Relaxed surfaces of Pd2TiSn (Fm-3m)

Miller indices refer to the conventional cell with roughly a = 6.4 Å. A slab's termination, or an adsorbate's site, needn't be the most stable one. Unless it was free, the lattice is the bulk crystal's, which may come from another functional.

A (110) slab (14 Pd, 7 Sn and 7 Ti atoms), relaxed in r2SCAN:
28
Lattice="4.5383 0 0 0 6.4182 0 0 0 28.315" pbc="T T F"
Sn 0 3.209 7.182
Ti 0 0 7.437
Pd 2.269 1.504 7.492
Pd 2.269 4.914 7.492
Pd 0 1.638 9.553
Ti 2.269 3.209 9.566
Pd 0 4.78 9.553
Sn 2.269 0 9.718
Ti 0 0 11.871
Pd 2.269 1.625 11.935
Sn 0 3.209 11.859
Pd 2.269 4.793 11.935
Sn 2.269 0 14.157
Pd 0 1.614 14.157
Ti 2.269 3.209 14.157
Pd 0 4.804 14.157
Ti 0 0 16.444
Pd 2.269 1.625 16.38
Pd 2.269 4.793 16.38
Sn 0 3.209 16.456
Sn 2.269 0 18.597
Ti 2.269 3.209 18.749
Pd 0 1.638 18.762
Pd 0 4.78 18.762
Pd 2.269 1.504 20.823
Pd 2.269 4.914 20.823
Ti 0 0 20.878
Sn 0 3.209 21.133

A (111) slab (16 Pd, 8 Sn and 8 Ti atoms), relaxed in r2SCAN:
32
Lattice="4.5383 0 0 0 7.8606 0 0 0 29.5221" pbc="T T F"
Sn 0 2.376 7.605
Pd 2.269 1.103 8.411
Pd 0 4.996 8.462
Ti 2.269 3.717 9.073
Ti 0 7.661 9.206
Pd 2.269 6.348 9.667
Pd 0 2.385 10.424
Sn 2.269 1.013 11.055
Sn 0 5.151 11.092
Pd 2.269 3.752 11.756
Pd 0 7.738 12.166
Ti 2.269 6.378 12.799
Ti 0 2.553 12.977
Pd 2.269 1.1 13.787
Pd 0 5.364 13.971
Sn 2.269 3.848 14.568
Sn 0 0.082 14.954
Pd 2.269 6.427 15.551
Pd 0 2.831 15.735
Ti 2.269 1.378 16.545
Ti 0 5.413 16.723
Pd 2.269 4.053 17.356
Pd 0 0.178 17.766
Sn 2.269 6.64 18.43
Sn 0 2.917 18.467
Pd 2.269 1.545 19.098
Pd 0 5.443 19.855
Ti 2.269 4.13 20.316
Ti 0 0.214 20.449
Pd 0 2.828 21.111
Pd 2.269 6.795 21.06
Sn 2.269 1.554 21.917

A (331) slab (28 Pd, 14 Sn and 14 Ti atoms), relaxed in r2SCAN with the first 22 atoms held:
56
Lattice="9.0766 0 0 2.2692 9.891 0 0 0 25.007" pbc="T T F"
Pd 2.269 8.85 10.663
Pd 6.807 8.85 10.663
Ti 4.538 7.288 11.031
Ti 9.077 7.288 11.031
Pd 2.269 5.726 11.399
Pd 6.807 5.726 11.399
Sn 4.538 4.165 11.767
Sn 9.077 4.165 11.767
Pd 2.269 2.603 12.135
Pd 6.807 2.603 12.135
Ti 4.538 1.041 12.503
Ti 9.077 1.041 12.503
Pd 4.538 9.37 12.872
Pd 9.077 9.37 12.872
Sn 2.269 7.809 13.24
Sn 6.807 7.809 13.24
Pd 4.538 6.247 13.608
Pd 9.077 6.247 13.608
Ti 2.269 4.685 13.976
Ti 6.807 4.685 13.976
Pd 4.538 3.123 14.344
Pd 9.077 3.123 14.344
Sn 4.543 2.984 7.549
Pd 2.29 1.43 7.945
Pd 6.793 1.422 7.95
Ti 0.006 0.023 8.243
Ti 4.536 0.026 8.21
Pd 4.528 8.417 8.599
Pd 9.095 8.386 8.589
Sn 2.269 6.766 8.717
Sn 6.814 6.804 8.719
Pd 4.554 5.274 9.204
Pd 9.068 5.246 9.304
Pd 9.081 2.348 9.501
Ti 2.309 3.688 9.452
Ti 6.776 3.689 9.457
Pd 4.543 1.953 10.157
Sn 6.891 0.55 10.378
Sn 2.187 0.557 10.38
Sn 2.352 1.525 14.627
Sn 6.724 1.533 14.629
Pd 9.072 0.13 14.849
Ti 9.109 8.284 15.55
Pd 6.803 9.626 15.506
Ti 4.499 8.285 15.555
Pd 6.816 6.728 15.703
Pd 2.253 6.7 15.803
Sn 4.539 5.207 16.29
Sn 9.07 5.169 16.288
Pd 2.28 3.557 16.408
Pd 6.789 3.587 16.417
Ti 4.533 2.059 16.764
Ti 9.079 2.056 16.797
Pd 2.248 0.653 17.062
Pd 6.822 0.661 17.057
Sn 2.265 8.99 17.458

A (211) slab (16 Pd, 8 Sn and 8 Ti atoms), relaxed in r2SCAN with the first 16 atoms held:
32
Lattice="4.5383 0 0 0 11.1166 0 0 0 23.8707" pbc="T T F"
Pd 0 0.926 9.97
Ti 0 3.706 9.97
Pd 0 6.485 9.97
Sn 0 9.264 9.97
Ti 2.269 0 11.28
Pd 2.269 2.779 11.28
Sn 2.269 5.558 11.28
Pd 2.269 8.337 11.28
Sn 0 1.853 12.59
Pd 0 4.632 12.59
Ti 0 7.411 12.59
Pd 0 10.19 12.59
Pd 2.269 0.926 13.901
Ti 2.269 3.706 13.901
Pd 2.269 6.485 13.901
Sn 2.269 9.264 13.901
Sn 0 5.632 7.344
Pd 0 8.356 7.525
Pd 0 2.911 7.635
Ti 0 11.074 7.605
Pd 2.269 9.984 8.309
Sn 2.269 1.72 8.459
Ti 2.269 7.344 8.546
Pd 2.269 4.609 8.711
Pd 0 2.802 15.16
Ti 0 0.067 15.324
Sn 0 5.691 15.412
Pd 0 8.543 15.561
Pd 2.269 4.5 16.235
Ti 2.269 7.453 16.265
Pd 2.269 10.171 16.345
Sn 2.269 1.779 16.527
